Relaxed crystal structures

InSn16(BF4)7F28 (Cm), relaxed in r2SCAN+rVV10:
{"group": "Cm", "cell": {"a": 18.205, "b": 10.523, "c": 15.645, "beta": 125.38}, "sites": [["In", "2a", 0, 0, 0], ["Sn", "2a", 0.125, 0, 0.4031], ["Sn", "2a", 0.2982, 0, 0.0275], ["Sn", "2a", 0.3349, 0, 0.3116], ["Sn", "2a", 0.3734, 0, 0.6881], ["Sn", "2a", 0.619, 0, 0.4018], ["Sn", "2a", 0.7729, 0, 0.0218], ["Sn", "2a", 0.834, 0, 0.3213], ["Sn", "2a", 0.8677, 0, 0.677], ["Sn", "4b", 0.037, 0.2464, 0.5354], ["Sn", "4b", 0.0724, 0.2391, 0.8933], ["Sn", "4b", 0.1155, 0.2454, 0.1935], ["Sn", "4b", 0.288, 0.2544, 0.8203], ["B", "2a", 0.1036, 0, 0.721], ["B", "2a", 0.4905, 0, 0.9901], ["B", "2a", 0.619, 0, 0.7343], ["B", "4b", 0.2985, 0.2479, 0.491], ["B", "4b", 0.4176, 0.2484, 0.2164], ["F", "2a", 0.0186, 0, 0.8832], ["F", "2a", 0.0668, 0, 0.1578], ["F", "2a", 0.0786, 0, 0.6172], ["F", "2a", 0.1976, 0, 0.7909], ["F", "2a", 0.2361, 0, 0.5645], ["F", "2a", 0.2804, 0, 0.1492], ["F", "2a", 0.5057, 0, 0.9111], ["F", "2a", 0.5648, 0, 0.625], ["F", "2a", 0.5735, 0, 0.0887], ["F", "2a", 0.7107, 0, 0.7729], ["F", "2a", 0.7263, 0, 0.5631], ["F", "2a", 0.8136, 0, 0.1746], ["F", "4b", 0.0615, 0.3754, 0.4502], ["F", "4b", 0.068, 0.1098, 0.735], ["F", "4b", 0.0696, 0.1258, 0.4551], ["F", "4b", 0.0915, 0.172, 0.043], ["F", "4b", 0.1018, 0.3907, 0.7717], ["F", "4b", 0.1728, 0.2588, 0.6506], ["F", "4b", 0.1726, 0.3703, 0.9967], ["F", "4b", 0.187, 0.1295, 0.9517], ["F", "4b", 0.2026, 0.2444, 0.4208], ["F", "4b", 0.2256, 0.3726, 0.2471], ["F", "4b", 0.2284, 0.1271, 0.2608], ["F", "4b", 0.3238, 0.251, 0.5943], ["F", "4b", 0.3283, 0.3591, 0.4714], ["F", "4b", 0.3341, 0.1397, 0.4769], ["F", "4b", 0.3392, 0.1261, 0.7627], ["F", "4b", 0.3421, 0.2548, 0.1112], ["F", "4b", 0.3461, 0.3748, 0.7667], ["F", "4b", 0.3886, 0.2523, 0.2829], ["F", "4b", 0.4107, 0.3613, 0.9685], ["F", "4b", 0.443, 0.1095, 0.9809], ["F", "4b", 0.461, 0.1318, 0.2307], ["F", "4b", 0.475, 0.3496, 0.2379]]}

Sn16(AsF3)(BF4)7F25 (Cm), relaxed in r2SCAN+rVV10:
{"group": "Cm", "cell": {"a": 18.519, "b": 10.486, "c": 15.67, "beta": 126.05}, "sites": [["Sn", "2a", 0, 0, 0], ["Sn", "2a", 0.0219, 0, 0.275], ["Sn", "2a", 0.071, 0, 0.6506], ["Sn", "2a", 0.321, 0, 0.369], ["Sn", "2a", 0.4458, 0, 0.9667], ["Sn", "2a", 0.5375, 0, 0.2764], ["Sn", "2a", 0.5678, 0, 0.6505], ["Sn", "2a", 0.8225, 0, 0.3612], ["Sn", "4b", 0.2301, 0.2554, 0.4888], ["Sn", "4b", 0.2676, 0.2867, 0.857], ["Sn", "4b", 0.3144, 0.2321, 0.1509], ["Sn", "4b", 0.4754, 0.253, 0.7728], ["B", "2a", 0.1814, 0, 0.9458], ["B", "2a", 0.3145, 0, 0.6888], ["B", "2a", 0.8025, 0, 0.6769], ["B", "4b", 0.1187, 0.2468, 0.1828], ["B", "4b", 0.4966, 0.2488, 0.4566], ["As", "2a", 0.6718, 0, 0.9685], ["F", "2a", 0.1927, 0, 0.8652], ["F", "2a", 0.2563, 0, 0.5783], ["F", "2a", 0.2666, 0, 0.0453], ["F", "2a", 0.404, 0, 0.7217], ["F", "2a", 0.4277, 0, 0.5338], ["F", "2a", 0.5167, 0, 0.1309], ["F", "2a", 0.7413, 0, 0.8488], ["F", "2a", 0.7511, 0, 0.1062], ["F", "2a", 0.7741, 0, 0.5712], ["F", "2a", 0.8968, 0, 0.7443], ["F", "2a", 0.9348, 0, 0.5224], ["F", "2a", 0.9739, 0, 0.114], ["F", "4b", 0.0221, 0.3596, 0.4291], ["F", "4b", 0.0276, 0.1255, 0.7163], ["F", "4b", 0.0287, 0.2597, 0.5633], ["F", "4b", 0.03, 0.1402, 0.4428], ["F", "4b", 0.0408, 0.2474, 0.0792], ["F", "4b", 0.0503, 0.3748, 0.7465], ["F", "4b", 0.0945, 0.2572, 0.2538], ["F", "4b", 0.1111, 0.3773, 0.9753], ["F", "4b", 0.1362, 0.1102, 0.9401], ["F", "4b", 0.1616, 0.1292, 0.2002], ["F", "4b", 0.1744, 0.3469, 0.199], ["F", "4b", 0.2634, 0.1239, 0.416], ["F", "4b", 0.2686, 0.3745, 0.4149], ["F", "4b", 0.2703, 0.3897, 0.6933], ["F", "4b", 0.286, 0.3121, 0.0083], ["F", "4b", 0.301, 0.1096, 0.7286], ["F", "4b", 0.3614, 0.134, 0.9618], ["F", "4b", 0.3675, 0.2448, 0.6103], ["F", "4b", 0.3917, 0.3672, 0.9166], ["F", "4b", 0.4019, 0.254, 0.3927], ["F", "4b", 0.4169, 0.3722, 0.2226], ["F", "4b", 0.4287, 0.1271, 0.1974]]}

BiSn16(BF4)7F28 (Cm), no spin, relaxed in r2SCAN+rVV10:
{"group": "Cm", "cell": {"a": 18.538, "b": 10.5, "c": 15.754, "beta": 126.66}, "sites": [["Sn", "2a", 0, 0, 0], ["Sn", "2a", 0.0272, 0, 0.2769], ["Sn", "2a", 0.0716, 0, 0.6508], ["Sn", "2a", 0.3193, 0, 0.3681], ["Sn", "2a", 0.459, 0, 0.9791], ["Sn", "2a", 0.5305, 0, 0.2824], ["Sn", "2a", 0.567, 0, 0.6486], ["Sn", "2a", 0.8195, 0, 0.3606], ["Sn", "4b", 0.232, 0.2538, 0.491], ["Sn", "4b", 0.2697, 0.2734, 0.8536], ["Sn", "4b", 0.3103, 0.2482, 0.151], ["Sn", "4b", 0.4791, 0.2578, 0.7786], ["B", "2a", 0.182, 0, 0.9464], ["B", "2a", 0.3207, 0, 0.6959], ["B", "2a", 0.7998, 0, 0.6764], ["B", "4b", 0.1154, 0.2473, 0.1833], ["B", "4b", 0.4965, 0.2483, 0.4583], ["Bi", "2a", 0.6683, 0, 0.9451], ["F", "2a", 0.1966, 0, 0.8686], ["F", "2a", 0.2639, 0, 0.5854], ["F", "2a", 0.2648, 0, 0.0475], ["F", "2a", 0.4115, 0, 0.7333], ["F", "2a", 0.4257, 0, 0.5345], ["F", "2a", 0.5117, 0, 0.1379], ["F", "2a", 0.733, 0, 0.8429], ["F", "2a", 0.7581, 0, 0.1118], ["F", "2a", 0.7726, 0, 0.5715], ["F", "2a", 0.8946, 0, 0.746], ["F", "2a", 0.9348, 0, 0.5223], ["F", "2a", 0.9764, 0, 0.115], ["F", "4b", 0.0237, 0.362, 0.4351], ["F", "4b", 0.0305, 0.126, 0.7176], ["F", "4b", 0.0263, 0.2586, 0.5641], ["F", "4b", 0.0315, 0.1426, 0.4454], ["F", "4b", 0.0359, 0.2487, 0.0797], ["F", "4b", 0.0555, 0.3752, 0.7529], ["F", "4b", 0.0927, 0.2529, 0.255], ["F", "4b", 0.0974, 0.3555, 0.9582], ["F", "4b", 0.1344, 0.1097, 0.9363], ["F", "4b", 0.1595, 0.1312, 0.1981], ["F", "4b", 0.1697, 0.3496, 0.1995], ["F", "4b", 0.2615, 0.1237, 0.4141], ["F", "4b", 0.2686, 0.3742, 0.4164], ["F", "4b", 0.2666, 0.3899, 0.6914], ["F", "4b", 0.283, 0.3126, 0.0021], ["F", "4b", 0.3057, 0.1095, 0.7343], ["F", "4b", 0.3647, 0.1322, 0.9598], ["F", "4b", 0.3694, 0.2414, 0.611], ["F", "4b", 0.3894, 0.369, 0.9151], ["F", "4b", 0.4012, 0.2536, 0.3904], ["F", "4b", 0.4216, 0.3725, 0.2228], ["F", "4b", 0.4222, 0.1276, 0.204]]}

FeSn16(BF4)7F28 (Cm), relaxed in r2SCAN+rVV10:
{"group": "Cm", "cell": {"a": 18.159, "b": 10.561, "c": 15.608, "beta": 125.33}, "sites": [["Fe", "2a", 0, 0, 0], ["Sn", "2a", 0.1145, 0, 0.3111], ["Sn", "2a", 0.1495, 0, 0.6765], ["Sn", "2a", 0.1943, 0, 0.9679], ["Sn", "2a", 0.3606, 0, 0.595], ["Sn", "2a", 0.6109, 0, 0.308], ["Sn", "2a", 0.6519, 0, 0.6817], ["Sn", "2a", 0.6898, 0, 0.9673], ["Sn", "2a", 0.8581, 0, 0.5936], ["Sn", "4b", 0.2037, 0.2527, 0.1809], ["Sn", "4b", 0.3693, 0.2494, 0.8037], ["Sn", "4b", 0.4111, 0.2543, 0.099], ["Sn", "4b", 0.4495, 0.2504, 0.4665], ["B", "2a", 0.3787, 0, 0.2755], ["B", "2a", 0.4924, 0, 0.9992], ["B", "2a", 0.8846, 0, 0.2819], ["B", "4b", 0.0702, 0.2503, 0.7804], ["B", "4b", 0.1804, 0.25, 0.4962], ["F", "2a", 0.1936, 0, 0.8345], ["F", "2a", 0.2532, 0, 0.4328], ["F", "2a", 0.2831, 0, 0.2089], ["F", "2a", 0.408, 0, 0.3809], ["F", "2a", 0.4118, 0, 0.8967], ["F", "2a", 0.4699, 0, 0.0722], ["F", "2a", 0.7054, 0, 0.844], ["F", "2a", 0.7488, 0, 0.4318], ["F", "2a", 0.7894, 0, 0.2151], ["F", "2a", 0.9128, 0, 0.3872], ["F", "2a", 0.9133, 0, 0.859], ["F", "2a", 0.9631, 0, 0.0875], ["F", "4b", 0.019, 0.143, 0.7647], ["F", "4b", 0.0225, 0.3619, 0.7646], ["F", "4b", 0.0412, 0.3911, 0.0124], ["F", "4b", 0.0646, 0.1407, 0.0184], ["F", "4b", 0.0966, 0.2478, 0.711], ["F", "4b", 0.1446, 0.1234, 0.2271], ["F", "4b", 0.1459, 0.3752, 0.2315], ["F", "4b", 0.1466, 0.3596, 0.5114], ["F", "4b", 0.1481, 0.2496, 0.8847], ["F", "4b", 0.149, 0.1407, 0.5155], ["F", "4b", 0.1528, 0.2471, 0.3913], ["F", "4b", 0.2564, 0.3722, 0.73], ["F", "4b", 0.2572, 0.1261, 0.7376], ["F", "4b", 0.276, 0.2514, 0.5638], ["F", "4b", 0.3016, 0.3744, 0.0456], ["F", "4b", 0.3055, 0.1241, 0.0316], ["F", "4b", 0.3121, 0.2482, 0.3462], ["F", "4b", 0.375, 0.279, 0.9419], ["F", "4b", 0.4104, 0.1095, 0.2567], ["F", "4b", 0.4154, 0.3741, 0.5447], ["F", "4b", 0.4177, 0.1254, 0.5466], ["F", "4b", 0.4175, 0.3906, 0.2648]]}

AlSn16(BF4)7F28 (Cm), relaxed in r2SCAN+rVV10:
{"group": "Cm", "cell": {"a": 18.121, "b": 10.554, "c": 15.615, "beta": 125.21}, "sites": [["Al", "2a", 0, 0, 0], ["Sn", "2a", 0.1135, 0, 0.3122], ["Sn", "2a", 0.1494, 0, 0.6788], ["Sn", "2a", 0.1918, 0, 0.9673], ["Sn", "2a", 0.36, 0, 0.5963], ["Sn", "2a", 0.6105, 0, 0.3096], ["Sn", "2a", 0.652, 0, 0.6827], ["Sn", "2a", 0.6901, 0, 0.9683], ["Sn", "2a", 0.8576, 0, 0.5942], ["Sn", "4b", 0.203, 0.2523, 0.182], ["Sn", "4b", 0.3691, 0.2485, 0.8051], ["Sn", "4b", 0.4099, 0.2517, 0.0977], ["Sn", "4b", 0.4491, 0.2501, 0.4668], ["B", "2a", 0.3791, 0, 0.2772], ["B", "2a", 0.4907, 0, 0.9974], ["B", "2a", 0.8838, 0, 0.2823], ["B", "4b", 0.0707, 0.25, 0.7812], ["B", "4b", 0.1793, 0.2498, 0.4968], ["F", "2a", 0.1989, 0, 0.839], ["F", "2a", 0.2515, 0, 0.435], ["F", "2a", 0.2836, 0, 0.2092], ["F", "2a", 0.4064, 0, 0.3819], ["F", "2a", 0.4119, 0, 0.8937], ["F", "2a", 0.4648, 0, 0.0674], ["F", "2a", 0.705, 0, 0.8446], ["F", "2a", 0.7486, 0, 0.4327], ["F", "2a", 0.7884, 0, 0.216], ["F", "2a", 0.9123, 0, 0.3876], ["F", "2a", 0.9143, 0, 0.8718], ["F", "2a", 0.9627, 0, 0.0774], ["F", "4b", 0.02, 0.1418, 0.7651], ["F", "4b", 0.0223, 0.3609, 0.765], ["F", "4b", 0.04, 0.3909, 0.0125], ["F", "4b", 0.0588, 0.1329, 0.0206], ["F", "4b", 0.0979, 0.2482, 0.7126], ["F", "4b", 0.1445, 0.3754, 0.2317], ["F", "4b", 0.1463, 0.1234, 0.2312], ["F", "4b", 0.1461, 0.3596, 0.5128], ["F", "4b", 0.1469, 0.1405, 0.5149], ["F", "4b", 0.1482, 0.2495, 0.8855], ["F", "4b", 0.1518, 0.2482, 0.392], ["F", "4b", 0.2567, 0.1258, 0.7346], ["F", "4b", 0.257, 0.3728, 0.7311], ["F", "4b", 0.2749, 0.2503, 0.5642], ["F", "4b", 0.3021, 0.375, 0.0458], ["F", "4b", 0.3036, 0.1239, 0.0382], ["F", "4b", 0.3117, 0.2501, 0.3461], ["F", "4b", 0.3672, 0.2654, 0.9384], ["F", "4b", 0.412, 0.1096, 0.26], ["F", "4b", 0.4151, 0.3741, 0.5455], ["F", "4b", 0.4164, 0.1256, 0.5466], ["F", "4b", 0.4165, 0.3905, 0.2649]]}

Sn16Sb(BF4)7F28 (Cm), relaxed in r2SCAN+rVV10:
{"group": "Cm", "cell": {"a": 16.965, "b": 10.595, "c": 16.126, "beta": 120.7}, "sites": [["Sn", "2a", 0, 0, 0], ["Sn", "2a", 0.0199, 0, 0.7624], ["Sn", "2a", 0.052, 0, 0.354], ["Sn", "2a", 0.3066, 0, 0.1155], ["Sn", "2a", 0.4973, 0, 0.9943], ["Sn", "2a", 0.5287, 0, 0.7607], ["Sn", "2a", 0.5604, 0, 0.3551], ["Sn", "2a", 0.8043, 0, 0.1102], ["Sn", "4b", 0.2193, 0.2533, 0.2488], ["Sn", "4b", 0.2813, 0.2538, 0.8578], ["Sn", "4b", 0.311, 0.2389, 0.6244], ["Sn", "4b", 0.4682, 0.2376, 0.4904], ["Sb", "2a", 0.1596, 0, 0.632], ["B", "2a", 0.2993, 0, 0.4209], ["B", "2a", 0.6899, 0, 0.6745], ["B", "2a", 0.8089, 0, 0.4343], ["B", "4b", 0.1075, 0.2507, 0.9357], ["B", "4b", 0.4738, 0.2521, 0.1788], ["F", "2a", 0.2283, 0, 0.773], ["F", "2a", 0.2501, 0, 0.3197], ["F", "2a", 0.2986, 0, 0.6669], ["F", "2a", 0.3941, 0, 0.454], ["F", "2a", 0.4169, 0, 0.2638], ["F", "2a", 0.4697, 0, 0.8485], ["F", "2a", 0.7387, 0, 0.6263], ["F", "2a", 0.7526, 0, 0.7758], ["F", "2a", 0.7714, 0, 0.3332], ["F", "2a", 0.9049, 0, 0.4808], ["F", "2a", 0.9115, 0, 0.2609], ["F", "2a", 0.962, 0, 0.852], ["F", "4b", 0.0035, 0.1381, 0.1547], ["F", "4b", 0.0026, 0.3563, 0.1526], ["F", "4b", 0.0118, 0.2485, 0.2797], ["F", "4b", 0.0323, 0.126, 0.4449], ["F", "4b", 0.0412, 0.3751, 0.4442], ["F", "4b", 0.0465, 0.2503, 0.8354], ["F", "4b", 0.0575, 0.2508, 0.9833], ["F", "4b", 0.094, 0.1403, 0.6536], ["F", "4b", 0.1358, 0.3914, 0.6516], ["F", "4b", 0.1609, 0.3603, 0.9595], ["F", "4b", 0.162, 0.1425, 0.9606], ["F", "4b", 0.2395, 0.3765, 0.1596], ["F", "4b", 0.2405, 0.1251, 0.1625], ["F", "4b", 0.2773, 0.1088, 0.4536], ["F", "4b", 0.2792, 0.3909, 0.459], ["F", "4b", 0.3403, 0.2478, 0.7711], ["F", "4b", 0.3614, 0.2469, 0.3397], ["F", "4b", 0.3776, 0.2526, 0.1329], ["F", "4b", 0.3845, 0.1238, 0.9442], ["F", "4b", 0.3877, 0.3751, 0.9516], ["F", "4b", 0.413, 0.3761, 0.6689], ["F", "4b", 0.4297, 0.1303, 0.6633]]}

GaSn16(BF4)7F28 (Cm), relaxed in r2SCAN+rVV10:
{"group": "Cm", "cell": {"a": 18.121, "b": 10.566, "c": 15.608, "beta": 125.21}, "sites": [["Ga", "2a", 0, 0, 0], ["Sn", "2a", 0.1121, 0, 0.3106], ["Sn", "2a", 0.1476, 0, 0.6768], ["Sn", "2a", 0.1902, 0, 0.966], ["Sn", "2a", 0.358, 0, 0.5945], ["Sn", "2a", 0.6086, 0, 0.3082], ["Sn", "2a", 0.6497, 0, 0.6812], ["Sn", "2a", 0.6879, 0, 0.9668], ["Sn", "2a", 0.8557, 0, 0.5928], ["Sn", "4b", 0.2018, 0.2533, 0.181], ["Sn", "4b", 0.3671, 0.2493, 0.8034], ["Sn", "4b", 0.4081, 0.2522, 0.0971], ["Sn", "4b", 0.4473, 0.2501, 0.4658], ["B", "2a", 0.3766, 0, 0.2753], ["B", "2a", 0.4892, 0, 0.9971], ["B", "2a", 0.8826, 0, 0.2816], ["B", "4b", 0.0685, 0.2502, 0.7799], ["B", "4b", 0.1778, 0.2497, 0.4952], ["F", "2a", 0.195, 0, 0.8363], ["F", "2a", 0.2505, 0, 0.4327], ["F", "2a", 0.2811, 0, 0.2075], ["F", "2a", 0.4044, 0, 0.3801], ["F", "2a", 0.4098, 0, 0.8939], ["F", "2a", 0.4643, 0, 0.0682], ["F", "2a", 0.7032, 0, 0.8433], ["F", "2a", 0.7468, 0, 0.4312], ["F", "2a", 0.7872, 0, 0.2155], ["F", "2a", 0.9112, 0, 0.3869], ["F", "2a", 0.9107, 0, 0.8637], ["F", "2a", 0.961, 0, 0.0822], ["F", "4b", 0.0177, 0.1423, 0.7641], ["F", "4b", 0.0203, 0.3611, 0.764], ["F", "4b", 0.0384, 0.3912, 0.0117], ["F", "4b", 0.0606, 0.1407, 0.0184], ["F", "4b", 0.0953, 0.2483, 0.7108], ["F", "4b", 0.1431, 0.1231, 0.2274], ["F", "4b", 0.1428, 0.3753, 0.2307], ["F", "4b", 0.1442, 0.3595, 0.5107], ["F", "4b", 0.1458, 0.1406, 0.5141], ["F", "4b", 0.1462, 0.2496, 0.8841], ["F", "4b", 0.1503, 0.2473, 0.3905], ["F", "4b", 0.2543, 0.3724, 0.729], ["F", "4b", 0.255, 0.1259, 0.7348], ["F", "4b", 0.2734, 0.2507, 0.5628], ["F", "4b", 0.2999, 0.3748, 0.0449], ["F", "4b", 0.3018, 0.1239, 0.0346], ["F", "4b", 0.3097, 0.2493, 0.3459], ["F", "4b", 0.3681, 0.2712, 0.9388], ["F", "4b", 0.4092, 0.1095, 0.2577], ["F", "4b", 0.4134, 0.3741, 0.5444], ["F", "4b", 0.4153, 0.1255, 0.546], ["F", "4b", 0.4152, 0.3906, 0.264]]}
